Relaxed surfaces of Li5Cu3Te8Cs8 (P-4m2)

Miller indices refer to the conventional cell with roughly a = 9.6 Å, c = 8.1 Å. A slab's termination, or an adsorbate's site, needn't be the most stable one. Unless it was free, the lattice is the bulk crystal's, which may come from another functional.

A (001) slab (16 Cs, 6 Cu, 10 Li and 16 Te atoms), relaxed in r2SCAN+rVV10:
48
Lattice="9.5485 0 0 0 9.5485 0 0 0 30.0877" pbc="T T F"
Cs 2.411 0 7.924
Cs 7.137 0 7.924
Cs 2.426 4.774 7.907
Cs 7.122 4.774 7.907
Te 4.774 2.38 9.44
Te 0 2.454 9.37
Te 0 7.095 9.37
Te 4.774 7.169 9.44
Li 0 0 10.837
Li 2.387 2.391 10.834
Li 7.161 2.391 10.834
Cu 0 4.774 10.789
Cu 4.774 4.774 10.828
Li 2.387 7.158 10.834
Li 7.161 7.158 10.834
Cu 4.774 0 10.863
Te 2.381 4.774 12.225
Te 7.168 4.774 12.225
Te 2.455 0 12.294
Te 7.094 0 12.294
Cs 0 2.415 13.758
Cs 4.774 2.429 13.759
Cs 0 7.133 13.758
Cs 4.774 7.12 13.759
Cs 2.415 0 16.33
Cs 7.133 0 16.33
Cs 2.429 4.774 16.329
Cs 7.12 4.774 16.329
Te 0 2.455 17.794
Te 0 7.094 17.794
Te 4.774 2.381 17.863
Te 4.774 7.168 17.863
Cu 0 4.774 19.225
Li 0 0 19.251
Cu 4.774 0 19.299
Li 2.391 2.387 19.254
Li 7.158 2.387 19.254
Cu 4.774 4.774 19.259
Li 2.391 7.161 19.254
Li 7.158 7.161 19.254
Te 2.38 4.774 20.648
Te 7.169 4.774 20.648
Te 2.454 0 20.717
Te 7.095 0 20.717
Cs 0 2.411 22.164
Cs 4.774 2.426 22.18
Cs 0 7.137 22.164
Cs 4.774 7.122 22.18

A (112) slab (24 Cs, 9 Cu, 15 Li and 24 Te atoms), relaxed in r2SCAN+rVV10 with the first 32 atoms held:
72
Lattice="13.5036 0 0 0 15.7379 0 0 0 28.1478" pbc="T T F"
Cs 5.083 5.427 11.658
Cs 11.803 5.405 11.685
Te 5.032 13.341 11.833
Te 11.813 13.348 11.788
Te 1.72 6.106 12.893
Te 8.442 6.15 12.909
Cs 1.668 14.109 13.016
Cs 8.452 14.075 13.022
Li 0 8.303 13.214
Li 3.383 8.303 13.214
Cu 6.752 8.303 13.214
Li 10.12 8.303 13.214
Cs 1.668 2.496 13.412
Cs 8.452 2.53 13.405
Te 1.72 10.499 13.534
Te 8.442 10.455 13.519
Te 5.032 3.264 14.595
Te 11.813 3.257 14.64
Cs 11.803 11.2 14.743
Cs 5.083 11.179 14.77
Cu 3.376 5.391 14.923
Li 6.752 5.412 14.944
Li 0 5.4 14.952
Cu 10.128 5.421 14.973
Cs 11.835 15.371 15.125
Cs 5.051 15.35 15.152
Te 11.784 7.548 15.301
Te 5.062 7.555 15.255
Te 8.472 0.313 16.361
Te 1.69 0.357 16.377
Cs 1.701 8.282 16.49
Cs 8.42 8.316 16.484
Cs 5.104 11.131 8.05
Cs 11.882 11.435 8.065
Te 8.495 11.788 9.331
Te 1.769 11.724 9.355
Te 1.537 0.315 9.837
Cs 1.69 8.077 9.759
Cs 8.426 8.1 9.768
Li 3.106 13.917 9.931
Li 6.982 13.989 9.931
Li 9.861 14.036 9.915
Te 8.362 0.545 9.991
Cu 0.347 13.784 10.167
Cs 11.799 1.346 10.934
Cs 4.925 1.387 10.916
Te 11.765 9.044 10.985
Te 5.067 9.013 11.093
Li 0.027 11.121 11.424
Cu 3.362 11.071 11.443
Li 6.777 11.123 11.437
Cu 10.055 11.052 11.408
Li 3.403 2.575 16.745
Li 6.753 2.619 16.748
Li 10.166 2.606 16.73
Cu 13.458 2.7 16.73
Te 1.701 4.69 17.089
Te 8.502 4.761 17.116
Cs 1.577 12.386 17.25
Cs 8.33 12.375 17.31
Cu 3.692 15.614 18.013
Cu 10.492 15.629 17.981
Te 4.873 13.329 18.28
Te 11.645 13.343 18.266
Li 6.449 15.458 18.285
Li 13.228 15.477 18.252
Cs 5.059 5.617 18.388
Cs 11.843 5.635 18.423
Te 11.884 1.954 18.793
Te 5.073 1.907 18.914
Cs 8.534 2.31 20.118
Cs 1.719 2.367 20.113

A (221) slab (32 Cs, 12 Cu, 20 Li and 32 Te atoms), relaxed in r2SCAN+rVV10 with the first 40 atoms held:
96
Lattice="13.5036 0 0 6.7518 17.5191 0 0 0 27.8179" pbc="T T F"
Cs 5.051 8.096 11.861
Cs 11.835 8.095 11.896
Cs 15.204 16.845 11.885
Cs 8.42 16.869 11.86
Li 6.752 13.619 12.345
Cu 16.88 13.589 12.34
Li 3.368 4.856 12.351
Li 6.752 4.856 12.351
Li 10.135 4.856 12.351
Cu 13.504 4.856 12.351
Cu 10.128 13.643 12.363
Li 13.504 13.613 12.358
Cs 5.051 1.617 12.841
Cs 11.835 1.618 12.807
Cs 8.452 10.386 12.818
Cs 15.172 10.363 12.843
Te 5.032 11.683 13.339
Te 1.69 2.943 13.384
Te 8.472 2.899 13.398
Te 11.813 11.705 13.38
Te 11.813 5.467 14.438
Te 15.194 14.228 14.434
Te 8.472 14.272 14.42
Te 5.032 5.488 14.479
Cs 8.452 6.785 15
Cs 15.172 6.809 14.975
Cs 11.835 15.553 15.011
Cs 18.555 15.554 14.976
Cu 10.128 3.529 15.455
Cu 3.376 3.582 15.478
Li 6.752 3.552 15.473
Li 13.504 3.558 15.46
Li 6.752 12.315 15.467
Li 10.135 12.315 15.467
Cu 13.504 12.315 15.467
Li 16.872 12.315 15.467
Cs 1.701 0.326 15.933
Cs 11.835 9.077 15.922
Cs 8.42 0.302 15.958
Cs 5.051 9.076 15.957
Cs 4.912 0.64 7.941
Cs 11.743 0.606 8.009
Cs 8.302 9.284 7.987
Cs 15.059 9.35 8.033
Te 4.839 7.953 8.14
Te 11.643 7.964 8.113
Te 8.261 16.673 8.133
Te 15.067 16.89 8.138
Cs 8.482 3.035 9.296
Li 6.397 6.169 9.271
Li 13.195 6.185 9.269
Li 9.808 14.926 9.34
Li 16.569 14.99 9.262
Cs 1.665 2.918 9.427
Cs 5.082 11.728 9.392
Li 13.71 14.96 9.36
Cs 11.808 11.597 9.521
Cu 3.679 6.21 9.623
Cu 10.508 6.248 9.623
Cu 7.091 14.96 9.644
Te 5.028 4.042 10.142
Te 8.472 12.823 10.244
Te 15.229 12.84 10.228
Te 11.85 4.103 10.25
Te 15.131 6.724 11.131
Te 8.425 6.794 11.058
Te 18.516 15.471 11.122
Te 11.735 15.489 11.188
Te 11.735 1.682 16.63
Te 5.012 1.7 16.696
Te 15.131 10.447 16.686
Te 8.425 10.377 16.76
Te 1.726 4.331 17.59
Te 8.472 4.349 17.574
Te 11.85 13.068 17.568
Te 18.532 13.129 17.676
Cu 7.091 2.212 18.174
Cu 10.508 10.923 18.195
Cu 17.183 10.961 18.195
Cs 11.808 5.574 18.297
Cs 5.082 5.444 18.426
Cs 15.169 14.253 18.391
Li 9.808 2.245 18.478
Li 13.71 2.211 18.458
Li 6.397 11.003 18.547
Li 13.195 10.987 18.548
Cs 8.482 14.136 18.522
Li 3.065 2.181 18.555
Te 1.563 0.281 19.68
Te 8.261 0.499 19.685
Te 4.839 9.218 19.678
Te 11.643 9.207 19.705
Cs 15.059 7.821 19.785
Cs 8.302 7.888 19.831
Cs 11.743 16.565 19.809
Cs 18.415 16.531 19.877

A (112) slab (24 Cs, 9 Cu, 15 Li and 24 Te atoms), relaxed in r2SCAN+rVV10 with the first 28 atoms held:
72
Lattice="13.5036 0 0 0 15.7379 0 0 0 26.7907" pbc="T T F"
Cu 3.376 1.24 11.637
Li 0 1.248 11.665
Li 6.752 1.261 11.658
Cu 10.128 1.27 11.686
Cs 11.835 11.22 11.839
Cs 5.051 11.199 11.866
Te 5.062 3.403 11.969
Te 11.784 3.396 12.015
Te 1.69 11.943 13.09
Te 8.472 11.9 13.075
Cs 1.701 4.13 13.204
Cs 8.42 4.164 13.198
Cu 0 14.096 13.395
Li 3.368 14.096 13.395
Li 6.752 14.096 13.395
Li 10.135 14.096 13.395
Cs 1.701 8.324 13.587
Cs 8.42 8.29 13.593
Te 1.69 0.511 13.7
Te 8.472 0.554 13.716
Te 5.062 9.051 14.822
Te 11.784 9.058 14.776
Cs 5.051 1.255 14.925
Cs 11.835 1.234 14.952
Li 0 11.206 15.125
Li 6.752 11.193 15.133
Cu 10.128 11.184 15.104
Cu 3.376 11.214 15.154
Cs 0.749 7.722 6.551
Cs 8.319 9.234 8.093
Cs 11.84 0.867 8.207
Cs 5.132 1.204 8.218
Te 11.949 10 8.267
Te 3.611 10.204 8.37
Li 0.957 10.375 8.922
Cu 2.602 8.253 9.32
Te 1.736 1.825 9.467
Te 8.519 1.799 9.516
Cs 1.716 13.826 9.92
Li 3.208 3.946 10.045
Te 8.265 6.091 9.984
Cs 8.519 13.862 9.964
Li 0.133 3.884 10.053
Li 9.889 3.958 10.094
Te 1.598 6.182 10.078
Cu 7.076 3.803 10.312
Cs 11.672 7.329 11.024
Cs 5.095 7.145 11.244
Te 5.03 14.88 11.232
Te 11.827 14.856 11.345
Te 11.827 13.336 15.446
Cs 5.095 5.309 15.547
Te 5.03 13.312 15.558
Cs 11.672 5.125 15.766
Cu 7.076 8.651 16.479
Te 1.598 6.272 16.713
Li 3.208 8.508 16.745
Li 9.889 8.496 16.697
Li 0.133 8.57 16.738
Te 8.265 6.363 16.807
Cs 8.519 14.33 16.827
Cs 1.716 14.366 16.871
Te 1.736 10.629 17.324
Te 8.519 10.655 17.275
Cu 2.602 4.201 17.471
Li 0.957 2.079 17.869
Te 3.611 2.25 18.42
Te 11.949 2.454 18.524
Cs 5.132 11.25 18.573
Cs 11.84 11.587 18.584
Cs 8.319 3.22 18.697
Cs 0.749 4.732 20.24

A (100) slab (16 Cs, 6 Cu, 10 Li and 16 Te atoms), relaxed in r2SCAN+rVV10 with the first 24 atoms held:
48
Lattice="8.0829 0 0 0 9.5485 0 0 0 33.135" pbc="T T F"
Li 0 0 12.964
Cs 2.8 2.405 12.964
Te 6.68 2.432 12.964
Cu 8.054 4.774 12.964
Cs 2.8 7.143 12.964
Te 6.68 7.116 12.964
Te 1.367 4.774 15.348
Te 1.403 0 15.396
Cs 5.283 0 15.369
Li 0 2.392 15.357
Cs 5.27 4.774 15.379
Li 0 7.156 15.357
Cu 0.029 0 17.738
Cs 2.812 2.415 17.738
Te 6.716 2.384 17.738
Cu 0 4.774 17.738
Cs 2.812 7.134 17.738
Te 6.716 7.165 17.738
Te 1.403 0 20.081
Cs 5.283 0 20.108
Li 0 2.392 20.12
Te 1.367 4.774 20.129
Cs 5.27 4.774 20.098
Li 0 7.156 20.12
Cs 2.431 2.418 7.592
Cs 2.431 7.131 7.592
Te 6.678 2.393 7.95
Te 6.678 7.155 7.95
Cu 7.664 0 8.574
Cu 7.67 4.774 8.618
Te 1.446 0 10.387
Li 8.007 2.389 10.427
Li 8.007 7.16 10.427
Cs 5.141 0 10.5
Te 1.376 4.774 10.515
Cs 5.125 4.774 10.51
Cs 2.949 2.394 22.492
Cs 2.949 7.155 22.492
Li 0.063 0 22.646
Te 6.688 2.463 22.68
Cu 0.117 4.774 22.651
Te 6.688 7.085 22.68
Li 0.465 2.387 24.685
Li 0.465 7.161 24.685
Te 1.534 4.774 24.942
Te 1.556 0 25.074
Cs 5.46 0 25.402
Cs 5.512 4.774 25.385

A (001) slab (24 Cs, 9 Cu, 15 Li and 24 Te atoms), relaxed in r2SCAN+rVV10 with the first 24 atoms held:
72
Lattice="9.5485 0 0 0 9.5485 0 0 0 38.1706" pbc="T T F"
Cs 2.405 0 16.285
Cs 7.143 0 16.285
Cs 2.415 4.774 16.273
Cs 7.134 4.774 16.273
Te 0 2.432 17.682
Te 4.774 2.384 17.718
Te 0 7.116 17.682
Te 4.774 7.165 17.718
Li 0 0 19.085
Cu 4.774 0 19.114
Li 2.392 2.392 19.085
Li 7.156 2.392 19.085
Cu 0 4.774 19.056
Cu 4.774 4.774 19.085
Li 2.392 7.156 19.085
Li 7.156 7.156 19.085
Te 2.432 0 20.488
Te 7.116 0 20.488
Te 2.384 4.774 20.453
Te 7.165 4.774 20.453
Cs 0 2.405 21.886
Cs 4.774 2.415 21.898
Cs 0 7.143 21.886
Cs 4.774 7.134 21.898
Cs 2.411 0 7.838
Cs 7.138 0 7.838
Cs 2.426 4.774 7.822
Cs 7.123 4.774 7.822
Te 0 2.454 9.288
Te 0 7.095 9.288
Te 4.774 2.38 9.36
Te 4.774 7.169 9.36
Cu 0 4.774 10.708
Cu 4.774 4.774 10.748
Li 0 0 10.753
Cu 4.774 0 10.78
Li 2.386 2.39 10.752
Li 7.162 2.39 10.752
Li 2.386 7.159 10.752
Li 7.162 7.159 10.752
Te 2.38 4.774 12.143
Te 7.169 4.774 12.143
Te 2.453 0 12.214
Te 7.095 0 12.214
Cs 0 2.413 13.67
Cs 4.774 2.427 13.671
Cs 0 7.135 13.67
Cs 4.774 7.121 13.671
Cs 2.413 0 24.501
Cs 7.135 0 24.501
Cs 2.427 4.774 24.5
Cs 7.121 4.774 24.5
Te 4.774 2.38 26.028
Te 0 2.453 25.957
Te 0 7.095 25.957
Te 4.774 7.169 26.028
Li 0 0 27.417
Li 2.39 2.386 27.419
Li 7.159 2.386 27.419
Cu 0 4.774 27.39
Cu 4.774 4.774 27.423
Li 2.39 7.162 27.419
Li 7.159 7.162 27.419
Cu 4.774 0 27.463
Te 2.38 4.774 28.811
Te 7.169 4.774 28.811
Te 2.454 0 28.883
Te 7.095 0 28.883
Cs 0 2.411 30.333
Cs 4.774 2.426 30.349
Cs 0 7.138 30.333
Cs 4.774 7.123 30.349
